Relaxed crystal structures

Tl2MnGeTe4 (I-42m), relaxed in PBE:
{"group": "I-42m", "cell": {"a": 8.635, "c": 6.962}, "sites": [["Tl", "4c", 0, 0.5, 0], ["Mn", "2a", 0, 0, 0], ["Ge", "2b", 0, 0, 0.5], ["Te", "8i", 0.1687, 0.1687, 0.2609]]}

CrGeTe3 (R-3), relaxed in PBE:
{"group": "R-3", "cell": {"a": 6.914, "c": 22.748}, "sites": [["Cr", "6c", 0, 0, 0.3336], ["Ge", "6c", 0, 0, 0.0531], ["Te", "18f", 0.3732, 0.0008, 0.0756]]}

KCrGeTe3 (P-31m), relaxed in PBE:
{"group": "P-31m", "cell": {"a": 7.213, "c": 8.763}, "sites": [["K", "2d", "1/3", "2/3", 0.5], ["Cr", "2c", "1/3", "2/3", 0], ["Ge", "2e", 0, 0, 0.1435], ["Te", "6k", 0.3792, 0, 0.1852]]}

CsMnGeTe4 (I222), relaxed in PBE:
{"group": "I222", "cell": {"a": 9.976, "b": 9.141, "c": 6.834}, "sites": [["Cs", "2d", 0, 0.5, 0], ["Mn", "2a", 0, 0, 0], ["Ge", "2c", 0, 0, 0.5], ["Te", "8k", 0.1563, 0.1351, 0.2493]]}

LiMnCoGe (F-43m), relaxed in PBE:
{"group": "F-43m", "cell": {"a": 5.749}, "sites": [["Co", "4c", 0.25, 0.25, 0.25], ["Li", "4d", 0.75, 0.75, 0.75], ["Mn", "4a", 0, 0, 0], ["Ge", "4b", 0.5, 0.5, 0.5]]}

Fe2MnGe (Fm-3m), relaxed in PBE:
{"group": "Fm-3m", "cell": {"a": 5.699}, "sites": [["Fe", "8c", 0.25, 0.25, 0.25], ["Mn", "4a", 0, 0, 0], ["Ge", "4b", 0.5, 0.5, 0.5]]}

LiMnFeGe (F-43m), relaxed in PBE:
{"group": "F-43m", "cell": {"a": 5.736}, "sites": [["Fe", "4c", 0.25, 0.25, 0.25], ["Li", "4d", 0.75, 0.75, 0.75], ["Mn", "4a", 0, 0, 0], ["Ge", "4b", 0.5, 0.5, 0.5]]}

LiMn2Ge (F-43m), relaxed in PBE:
{"group": "F-43m", "cell": {"a": 5.865}, "sites": [["Mn", "4c", 0.25, 0.25, 0.25], ["Li", "4d", 0.75, 0.75, 0.75], ["Mn", "4a", 0, 0, 0], ["Ge", "4b", 0.5, 0.5, 0.5]]}

Li3Mn4Co5Ge4 (P-43m), relaxed in PBE:
{"group": "P-43m", "cell": {"a": 5.747}, "sites": [["Co", "1a", 0, 0, 0], ["Li", "3c", 0, 0.5, 0.5], ["Co", "1b", 0.5, 0.5, 0.5], ["Co", "3d", 0.5, 0, 0], ["Mn", "4e", 0.2497, 0.2497, 0.2497], ["Ge", "4e", 0.75, 0.75, 0.75]]}

Mn2Co4GeSi (P4/mmm), relaxed in PBE:
{"group": "P4/mmm", "cell": {"a": 4.014, "c": 5.688}, "sites": [["Si", "1a", 0, 0, 0], ["Ge", "1d", 0.5, 0.5, 0.5], ["Mn", "1c", 0.5, 0.5, 0], ["Mn", "1b", 0, 0, 0.5], ["Co", "4i", 0, 0.5, 0.2435]]}

Ti2Co2GeSb (I-42d), relaxed in PBE:
{"group": "I-42d", "cell": {"a": 5.797, "c": 11.538}, "sites": [["Ge", "4a", 0, 0, 0], ["Sb", "4b", 0, 0, 0.5], ["Co", "8d", 0.2388, 0.25, 0.125], ["Ti", "8c", 0, 0, 0.2445]]}

Cr2Co4GeSi (P4/mmm), relaxed in PBE:
{"group": "P4/mmm", "cell": {"a": 4.014, "c": 5.705}, "sites": [["Si", "1a", 0, 0, 0], ["Ge", "1d", 0.5, 0.5, 0.5], ["Cr", "1c", 0.5, 0.5, 0], ["Cr", "1b", 0, 0, 0.5], ["Co", "4i", 0, 0.5, 0.2424]]}
